Hexagonal CaNiPH from first principles

CaNiPH was derived from CaZnPH (P63mc; itself a constructed crystal) by replacing Zn by Mg, then replacing Mg by Ni.

How was it computed?
r2SCAN: meta-GGA DFT (VASP), gave the structure
PBEsol: plane-wave DFT (VASP), relaxed for itself
RPA@r2SCAN: random-phase approximation (VASP), at the r2SCAN geometry

Computing times, on virtual CPUs of a shared Intel Xeon server
Method | k-points | One run
r2SCAN (VASP) | 10×10×4 | not given
r2SCAN (GPAW) | 10×10×4 | 3.7 min on 4 CPUs
PBEsol (VASP) | 10×10×4 | not given
MS0 (VASP) | 10×10×4 | not given
HSE06 (VASP) | 5×5×2 | not given
RPA@r2SCAN (VASP) | n/a | not given
One run is the wall time to compute the 8-atom cell from scratch, at fixed geometry with those k-points, plus any analysis of its bands, orbitals and charges, which differs between methods. The RPA's time for a cell covers about twenty starts of its program, on the primitive cell and several k-meshes, which count as one run.

The properties listed below are for a state with no moment on Ni. The formation energy's elemental references include orthorhombic P. The RPA's numerical error is about 5 meV per atom in a crystal with a clear gap and 15 in one without, or at times three times that, so it doesn't resolve smaller differences. Its formation energies count from magnetic elements whose own energies can be 0.1 to 0.2 eV per atom off. The density of states is a broadened average over interpolated bands, and can be 20% or more from the value at the Fermi level itself.

Where are the atoms?
The crystal is hexagonal (P63mc). Its primitive cell in extended XYZ format, in Å:
8
Lattice="3.7597 0 0 -1.8799 3.256 0 0 0 9.7081" pbc="T T T"
H 0 0 0.828
H 0 0 5.682
P 0 2.171 2.909
P 1.88 1.085 7.763
Ca 0 2.171 9.694
Ca 1.88 1.085 4.84
Ni 0 0 2.4
Ni 0 0 7.254

What does the calculation predict?
Method | Formation energy (eV/atom) | Volume per atom (Å³) | Density of states at E_F (states/eV per atom)
r2SCAN | −0.679 | 14.86 | 0.78
PBEsol | −0.645 | 14.48 | 0.80
RPA@r2SCAN | −0.573 | n/a | n/a

It has no band gap in r2SCAN, and the states at the Fermi level are mainly Ni d.

What is known of its stability?
At 0 K, the machine-learned potential MACE-MPA-0 finds no imaginary vibration in a supercell of 32 atoms.